Relaxed structures from a DFT study of the Σ29 (730)[001] symmetric tilt grain boundary in bcc Fe

They can include metastable forms and reference structures, such as a clean host or a free molecule. Learned potentials proposed many of the starting structures, and made any amorphous part.

One form of the boundary (Fe64, net moment 172.9 μB), relaxed in r2SCAN:
64
Lattice="2.8665 0 0 1.4332 10.9153 0 0 0 24.8301" pbc="T T T"
Fe 3.583 8.39 0.135
Fe 2.15 3.823 0.669
Fe 2.15 10.26 0.905
Fe 3.583 5.726 1.374
Fe 2.15 1.198 1.75
Fe 2.15 7.633 2.031
Fe 0.717 3.077 2.532
Fe 3.583 9.534 2.764
Fe 2.15 4.949 3.279
Fe 0.717 0.448 3.647
Fe 3.583 6.869 3.913
Fe 2.15 2.303 4.377
Fe 2.15 8.839 4.598
Fe 0.717 4.136 5.241
Fe 3.583 10.686 5.644
Fe 2.15 6.145 5.83
Fe 0.717 1.745 6.309
Fe 3.583 8.076 6.326
Fe 0.717 5.116 7.533
Fe 2.15 9.612 7.602
Fe 2.15 3.053 7.904
Fe 3.583 7.479 8.598
Fe 0.717 1.036 8.671
Fe 2.15 5.59 9.409
Fe 3.583 10.078 9.589
Fe 0.717 3.659 9.937
Fe 2.15 8.228 10.447
Fe 2.15 1.779 10.636
Fe 3.583 6.343 11.232
Fe 2.15 10.839 11.452
Fe 2.15 4.416 11.882
Fe 3.583 8.976 12.292
Fe 0.717 2.525 12.55
Fe 2.15 7.092 13.084
Fe 2.15 0.656 13.32
Fe 0.717 5.19 13.789
Fe 2.15 9.717 14.165
Fe 2.15 3.282 14.446
Fe 3.583 7.839 14.947
Fe 0.717 1.382 15.179
Fe 2.15 5.967 15.694
Fe 3.583 10.467 16.062
Fe 0.717 4.047 16.328
Fe 2.15 8.613 16.792
Fe 2.15 2.076 17.013
Fe 3.583 6.779 17.656
Fe 0.717 0.229 18.059
Fe 2.15 4.771 18.245
Fe 0.717 2.839 18.741
Fe 3.583 9.17 18.724
Fe 3.583 5.799 19.948
Fe 2.15 1.303 20.017
Fe 2.15 7.862 20.319
Fe 0.717 3.437 21.013
Fe 3.583 9.879 21.086
Fe 2.15 5.325 21.824
Fe 0.717 0.837 22.004
Fe 3.583 7.256 22.352
Fe 2.15 2.687 22.862
Fe 2.15 9.137 23.051
Fe 0.717 4.573 23.647
Fe 2.15 0.076 23.867
Fe 2.15 6.5 24.297
Fe 0.717 1.939 24.707

One form of the boundary (Fe68, net moment 183.4 μB), relaxed in r2SCAN:
68
Lattice="2.8665 0 0 1.4332 10.9153 0 0 0 26.4433" pbc="T T T"
Fe 3.437 8.091 0.319
Fe 2.012 3.575 0.583
Fe 2.009 9.979 1.034
Fe 3.441 5.458 1.382
Fe 2.009 0.936 1.731
Fe 2.012 7.34 2.182
Fe 0.57 2.824 2.445
Fe 3.45 9.209 2.953
Fe 2.002 4.725 3.213
Fe 0.58 0.156 3.673
Fe 3.449 6.596 4.05
Fe 1.992 2.079 4.296
Fe 2.034 8.456 4.865
Fe 0.541 3.993 5.029
Fe 3.48 10.312 5.705
Fe 2.025 5.847 5.939
Fe 0.581 1.384 6.134
Fe 3.449 7.75 6.802
Fe 1.839 3.335 6.878
Fe 2.15 0.86 7.993
Fe 0.717 5.333 7.993
Fe 2.15 9.655 7.993
Fe 2.461 3.335 9.109
Fe 3.717 7.75 9.185
Fe 0.853 1.384 9.852
Fe 2.274 5.847 10.047
Fe 3.686 10.312 10.282
Fe 0.893 3.993 10.958
Fe 2.266 8.456 11.121
Fe 2.308 2.079 11.69
Fe 3.717 6.596 11.937
Fe 0.854 0.156 12.313
Fe 2.298 4.725 12.774
Fe 3.716 9.209 13.034
Fe 0.863 2.824 13.541
Fe 2.288 7.34 13.805
Fe 2.291 0.936 14.256
Fe 0.859 5.458 14.604
Fe 2.291 9.979 14.952
Fe 2.288 3.575 15.403
Fe 3.729 8.091 15.667
Fe 0.849 1.706 16.175
Fe 2.298 6.19 16.434
Fe 3.72 10.76 16.895
Fe 0.851 4.319 17.271
Fe 2.308 8.836 17.518
Fe 2.266 2.46 18.087
Fe 3.759 6.922 18.251
Fe 0.82 0.603 18.926
Fe 2.274 5.068 19.161
Fe 3.719 9.531 19.356
Fe 0.851 3.165 20.023
Fe 2.461 7.581 20.099
Fe 2.15 1.26 21.215
Fe 3.583 5.582 21.215
Fe 2.15 10.056 21.215
Fe 1.839 7.581 22.33
Fe 0.582 3.165 22.406
Fe 3.447 9.531 23.074
Fe 2.025 5.068 23.269
Fe 0.613 0.603 23.503
Fe 3.407 6.922 24.179
Fe 2.034 2.46 24.343
Fe 1.992 8.836 24.912
Fe 0.582 4.319 25.158
Fe 3.446 10.76 25.535
Fe 2.002 6.19 25.996
Fe 0.584 1.706 26.255

One form of the boundary (Fe64, net moment 172.9 μB), relaxed in r2SCAN:
64
Lattice="2.8665 0 0 1.4332 10.9153 0 0 0 24.9306" pbc="T T T"
Fe 1.252 7.873 0.172
Fe 2.744 3.423 0.287
Fe 2.702 9.775 0.909
Fe 1.294 5.28 1.125
Fe 2.722 0.8 1.489
Fe 2.715 7.131 2
Fe 1.294 2.677 2.178
Fe 1.281 9.019 2.777
Fe 2.725 4.541 2.989
Fe 1.282 0.01 3.422
Fe 1.291 6.397 3.85
Fe 2.714 1.918 4.065
Fe 2.727 8.26 4.663
Fe 1.282 3.806 4.839
Fe 4.155 10.136 5.356
Fe 2.727 5.657 5.713
Fe 1.27 1.16 5.936
Fe 1.311 7.512 6.553
Fe 2.687 3.066 6.666
Fe 2.756 9.378 7.381
Fe 1.299 4.908 7.599
Fe 2.725 0.459 7.784
Fe 1.123 2.406 8.527
Fe 2.711 6.809 8.469
Fe 2.864 4.392 9.653
Fe 1.432 8.723 9.658
Fe 2.866 10.858 9.655
Fe 1.753 2.385 10.769
Fe 3.023 6.791 10.833
Fe 0.142 0.438 11.528
Fe 1.566 4.885 11.707
Fe 2.975 9.359 11.928
Fe 3.048 3.042 12.637
Fe 1.555 7.492 12.752
Fe 1.598 1.14 13.374
Fe 3.006 5.636 13.591
Fe 1.578 10.115 13.954
Fe 1.584 3.784 14.465
Fe 3.006 8.238 14.643
Fe 3.019 1.897 15.243
Fe 1.575 6.375 15.454
Fe 3.018 10.905 15.888
Fe 3.008 4.519 16.316
Fe 1.585 8.998 16.53
Fe 1.572 2.656 17.129
Fe 3.017 7.109 17.304
Fe 0.145 0.779 17.821
Fe 1.573 5.258 18.179
Fe 3.03 9.755 18.401
Fe 2.989 3.403 19.018
Fe 1.613 7.849 19.131
Fe 1.544 1.537 19.846
Fe 3.001 6.008 20.064
Fe 1.575 10.456 20.249
Fe 1.588 4.106 20.934
Fe 3.176 8.509 20.992
Fe 1.434 0.058 22.12
Fe 2.868 2.192 22.123
Fe 1.436 6.523 22.119
Fe 2.547 8.53 23.234
Fe 1.277 4.124 23.298
Fe 4.158 10.478 23.994
Fe 2.733 6.03 24.172
Fe 1.324 1.556 24.394

One form of the boundary (Fe142, net moment 382.5 μB), relaxed in r2SCAN:
142
Lattice="5.733 0 0 -1.4332 10.9153 0 0 0 27.4788" pbc="T T T"
Fe -0.716 5.792 0.069
Fe 2.153 5.792 0.069
Fe 0.71 1.247 0.508
Fe 3.594 1.247 0.507
Fe 0.719 7.668 0.829
Fe 3.585 7.673 0.841
Fe 2.15 3.128 1.244
Fe 5.02 3.126 1.248
Fe -0.717 9.547 1.61
Fe 2.154 9.548 1.61
Fe 0.719 5.038 1.943
Fe 3.584 5.038 1.942
Fe 2.152 0.521 2.359
Fe 5.019 0.509 2.393
Fe -0.721 6.909 2.72
Fe 2.158 6.911 2.719
Fe 0.717 2.368 3.172
Fe 3.586 2.365 3.172
Fe 0.719 8.763 3.453
Fe 3.586 8.797 3.488
Fe 2.153 4.267 3.786
Fe 5.016 4.256 3.781
Fe -0.572 10.725 4.267
Fe 2.014 10.722 4.268
Fe 0.717 6.109 4.6
Fe 3.586 6.117 4.636
Fe 5.017 1.674 5.184
Fe 2.15 1.75 5.217
Fe -0.63 8.145 5.44
Fe 2.067 8.155 5.445
Fe 3.594 3.732 5.674
Fe 0.706 3.756 5.695
Fe 3.593 9.969 5.796
Fe 0.72 6.713 6.909
Fe 3.582 6.907 6.914
Fe 0.758 0.507 6.972
Fe 3.534 0.485 6.962
Fe 2.175 4.833 7.367
Fe 4.991 4.842 7.376
Fe 0.708 9.335 7.636
Fe 3.579 9.279 7.948
Fe 0.712 2.844 8.031
Fe 3.586 2.833 8.02
Fe 2.109 7.449 8.712
Fe -0.679 7.451 8.713
Fe 2.148 1.005 8.94
Fe 5.014 0.969 8.922
Fe 0.716 5.485 9.328
Fe 3.581 5.515 9.331
Fe -0.679 10.05 9.716
Fe 2.107 10.048 9.716
Fe 2.155 3.606 10.004
Fe 5.009 3.603 10
Fe 0.715 8.173 10.546
Fe 3.58 8.188 10.519
Fe 0.712 1.753 10.798
Fe 3.584 1.752 10.798
Fe -0.721 6.259 11.223
Fe 2.151 6.257 11.224
Fe 0.714 10.802 11.598
Fe 3.582 10.793 11.593
Fe 0.714 4.363 11.913
Fe 3.582 4.363 11.916
Fe -0.72 8.918 12.381
Fe 2.149 8.92 12.385
Fe 2.147 2.495 12.682
Fe 5.016 2.495 12.684
Fe 0.715 7.02 13.105
Fe 3.581 7.022 13.099
Fe 0.713 0.627 13.475
Fe 3.583 0.626 13.473
Fe 2.147 5.124 13.808
Fe 5.016 5.123 13.808
Fe 0.706 9.668 14.247
Fe 3.59 9.668 14.247
Fe 0.715 3.242 14.58
Fe 3.581 3.247 14.568
Fe -0.72 7.789 14.988
Fe 2.15 7.788 14.983
Fe 2.146 1.367 15.349
Fe 5.016 1.368 15.35
Fe 0.715 5.878 15.681
Fe 3.581 5.877 15.682
Fe -0.719 10.406 16.132
Fe 2.148 10.394 16.098
Fe 2.141 4.004 16.458
Fe 5.021 4.006 16.459
Fe 0.713 8.55 16.911
Fe 3.583 8.548 16.911
Fe 0.714 2.118 17.227
Fe 3.58 2.152 17.193
Fe 2.147 6.649 17.525
Fe -0.717 6.659 17.521
Fe 2.286 0.193 18.007
Fe 4.872 0.19 18.006
Fe 3.583 4.806 18.339
Fe 0.714 4.798 18.375
Fe -0.717 9.242 18.924
Fe 2.15 9.165 18.957
Fe 2.233 2.761 19.184
Fe 4.929 2.77 19.179
Fe 0.706 7.184 19.413
Fe 3.593 7.159 19.435
Fe 0.706 0.946 19.536
Fe 3.58 4.203 20.649
Fe 0.718 4.008 20.653
Fe 0.766 10.431 20.701
Fe 3.542 10.408 20.711
Fe -0.691 6.073 21.115
Fe 2.125 6.082 21.107
Fe 3.592 1.581 21.376
Fe 0.721 1.636 21.687
Fe 0.714 8.082 21.76
Fe 3.588 8.071 21.771
Fe 2.191 3.466 22.451
Fe 4.979 3.465 22.452
Fe -0.714 9.946 22.662
Fe 2.151 9.91 22.68
Fe 0.719 5.4 23.07
Fe 3.583 5.43 23.067
Fe 2.193 0.867 23.456
Fe 4.979 0.866 23.456
Fe -0.71 7.312 23.739
Fe 2.145 7.309 23.743
Fe 0.719 2.728 24.258
Fe 3.585 2.742 24.285
Fe 0.716 9.163 24.537
Fe 3.587 9.162 24.538
Fe 2.148 4.658 24.963
Fe 5.021 4.657 24.963
Fe 0.718 0.122 25.332
Fe 3.586 0.114 25.337
Fe 0.717 6.552 25.655
Fe 3.586 6.552 25.652
Fe 2.151 1.995 26.125
Fe 5.019 1.998 26.12
Fe -0.716 8.42 26.424
Fe 2.153 8.42 26.422
Fe 0.718 3.894 26.838
Fe 3.585 3.896 26.844
Fe 0.717 10.289 27.213
Fe 3.587 10.288 27.214

One form of the boundary (Fe68, net moment 183.3 μB), relaxed in r2SCAN:
68
Lattice="2.8665 0 0 1.4332 10.9153 0 0 0 26.3343" pbc="T T T"
Fe 2.15 7.055 0.23
Fe 0.717 2.554 0.509
Fe 3.583 8.922 0.985
Fe 2.15 4.44 1.298
Fe 2.15 10.801 1.68
Fe 3.583 6.32 2.107
Fe 2.15 1.81 2.352
Fe 2.15 8.172 2.915
Fe 0.717 3.701 3.141
Fe 3.583 10.046 3.619
Fe 2.15 5.563 3.973
Fe 0.717 1.054 4.17
Fe 3.583 7.429 4.896
Fe 2.15 2.939 4.978
Fe 2.15 9.438 5.642
Fe 2.15 0.574 6.047
Fe 0.717 5.078 5.951
Fe 2.15 3.558 7.235
Fe 3.583 8.178 7.267
Fe 0.717 1.63 7.734
Fe 2.15 6.186 7.897
Fe 3.583 10.551 8.353
Fe 0.717 4.331 8.947
Fe 2.15 8.72 9.21
Fe 2.15 2.355 9.648
Fe 3.583 6.857 9.906
Fe 0.717 0.452 10.32
Fe 2.15 5.018 10.772
Fe 3.583 9.5 11.069
Fe 0.717 3.116 11.517
Fe 2.15 7.609 11.807
Fe 2.15 1.228 12.235
Fe 3.583 5.741 12.614
Fe 2.15 10.258 12.951
Fe 2.15 3.861 13.397
Fe 3.583 8.361 13.676
Fe 0.717 1.994 14.152
Fe 2.15 6.475 14.465
Fe 2.15 0.114 14.848
Fe 0.717 4.596 15.274
Fe 2.15 9.106 15.52
Fe 2.15 2.743 16.082
Fe 3.583 7.215 16.308
Fe 0.717 0.869 16.786
Fe 2.15 5.353 17.14
Fe 3.583 9.861 17.337
Fe 0.717 3.486 18.063
Fe 2.15 7.977 18.145
Fe 2.15 1.477 18.809
Fe 3.583 5.837 19.118
Fe 2.15 10.341 19.214
Fe 0.717 2.737 20.434
Fe 2.15 7.358 20.402
Fe 3.583 9.285 20.901
Fe 2.15 4.729 21.064
Fe 0.717 0.364 21.52
Fe 3.583 6.584 22.115
Fe 2.15 2.195 22.377
Fe 2.15 8.561 22.815
Fe 0.717 4.058 23.073
Fe 3.583 10.464 23.487
Fe 2.15 5.898 23.939
Fe 0.717 1.415 24.236
Fe 3.583 7.799 24.684
Fe 2.15 3.306 24.974
Fe 2.15 9.688 25.402
Fe 0.717 5.175 25.781
Fe 2.15 0.657 26.118

The cleaved cell (Fe64, net moment 174.2 μB), relaxed in r2SCAN:
64
Lattice="2.8665 0 0 1.4332 10.9153 0 0 0 37.8301" pbc="T T F"
Fe 0.719 4.946 7.052
Fe 2.152 9.431 7.348
Fe 2.152 3.018 7.652
Fe 3.586 7.5 7.989
Fe 0.719 1.074 8.33
Fe 2.152 5.635 8.827
Fe 3.586 10.118 9.121
Fe 0.719 3.73 9.535
Fe 2.152 8.241 9.901
Fe 2.152 1.835 10.227
Fe 3.586 6.389 10.706
Fe 2.152 10.875 10.999
Fe 2.152 4.502 11.424
Fe 3.586 9.01 11.78
Fe 0.719 2.602 12.108
Fe 2.152 7.153 12.578
Fe 2.152 0.715 12.851
Fe 0.719 5.275 13.319
Fe 2.152 9.768 13.658
Fe 2.152 3.369 13.983
Fe 3.586 7.908 14.462
Fe 0.719 1.458 14.692
Fe 2.152 6.052 15.226
Fe 3.586 10.529 15.548
Fe 0.719 4.133 15.852
Fe 2.152 8.681 16.325
Fe 2.152 2.166 16.516
Fe 3.586 6.85 17.203
Fe 0.719 0.333 17.512
Fe 2.152 4.837 17.751
Fe 3.586 9.359 18.221
Fe 0.719 2.892 18.267
Fe 2.152 1.296 19.521
Fe 3.586 5.744 19.492
Fe 2.152 7.818 19.644
Fe 0.719 3.393 20.552
Fe 3.586 9.853 20.598
Fe 2.152 5.3 21.34
Fe 0.719 0.81 21.518
Fe 3.586 7.253 21.802
Fe 2.152 2.656 22.388
Fe 2.152 9.114 22.55
Fe 0.719 4.554 23.153
Fe 2.152 0.041 23.386
Fe 2.152 6.489 23.778
Fe 0.719 1.905 24.221
Fe 3.586 8.363 24.466
Fe 2.152 3.802 24.991
Fe 2.152 10.216 25.261
Fe 3.586 5.705 25.683
Fe 2.152 1.16 26.08
Fe 2.152 7.593 26.372
Fe 0.719 3.04 26.84
Fe 3.586 9.465 27.129
Fe 2.152 4.929 27.578
Fe 0.719 0.397 27.952
Fe 3.586 6.82 28.269
Fe 2.152 2.283 28.713
Fe 2.152 8.711 29.004
Fe 0.719 4.159 29.48
Fe 3.586 10.575 29.858
Fe 2.152 6.101 30.153
Fe 0.719 1.601 30.488
Fe 3.586 8.017 30.778

The cleaved cell (Fe64, net moment 174.4 μB), relaxed in r2SCAN:
64
Lattice="2.8665 0 0 1.4332 10.9153 0 0 0 37.8301" pbc="T T F"
Fe 2.175 7.045 6.828
Fe 0.741 5.14 7.464
Fe 2.175 9.623 7.817
Fe 2.175 3.22 8.141
Fe 3.608 7.753 8.593
Fe 0.741 1.282 8.805
Fe 2.175 5.855 9.335
Fe 3.608 10.352 9.626
Fe 0.741 3.949 10.012
Fe 2.175 8.487 10.463
Fe 2.175 2.054 10.715
Fe 3.608 6.612 11.218
Fe 0.741 0.186 11.498
Fe 2.175 4.717 11.91
Fe 3.608 9.244 12.318
Fe 0.741 2.821 12.597
Fe 2.175 7.38 13.105
Fe 2.175 0.937 13.357
Fe 0.741 5.499 13.815
Fe 2.175 9.991 14.185
Fe 2.175 3.589 14.466
Fe 3.608 8.139 15.004
Fe 0.741 1.683 15.203
Fe 2.175 6.277 15.735
Fe 3.608 10.736 16.054
Fe 0.741 4.347 16.332
Fe 2.175 8.891 16.903
Fe 2.175 2.413 17.026
Fe 3.608 7.032 17.736
Fe 0.741 0.57 17.947
Fe 2.175 5.022 18.198
Fe 0.741 3.068 18.842
Fe 3.608 9.629 18.822
Fe 2.175 1.185 20.014
Fe 3.608 5.681 20.006
Fe 2.175 7.762 20.006
Fe 0.741 3.083 21.165
Fe 3.608 9.63 21.213
Fe 2.175 5.039 21.815
Fe 0.741 0.575 22.083
Fe 3.608 7.043 22.284
Fe 2.175 2.421 22.982
Fe 2.175 8.897 23.134
Fe 0.741 4.359 23.67
Fe 3.608 10.739 23.98
Fe 2.175 6.287 24.281
Fe 0.741 1.691 24.807
Fe 3.608 8.147 25.031
Fe 2.175 3.61 25.525
Fe 2.175 9.993 25.864
Fe 0.741 5.515 26.197
Fe 2.175 0.949 26.657
Fe 2.175 7.389 26.926
Fe 0.741 2.854 27.374
Fe 3.608 9.24 27.753
Fe 2.175 4.738 28.099
Fe 0.741 0.195 28.525
Fe 3.608 6.627 28.824
Fe 2.175 2.112 29.239
Fe 2.175 8.48 29.649
Fe 0.741 4.001 30.026
Fe 3.608 10.397 30.393
Fe 2.175 5.952 30.612
Fe 0.741 1.416 31.002
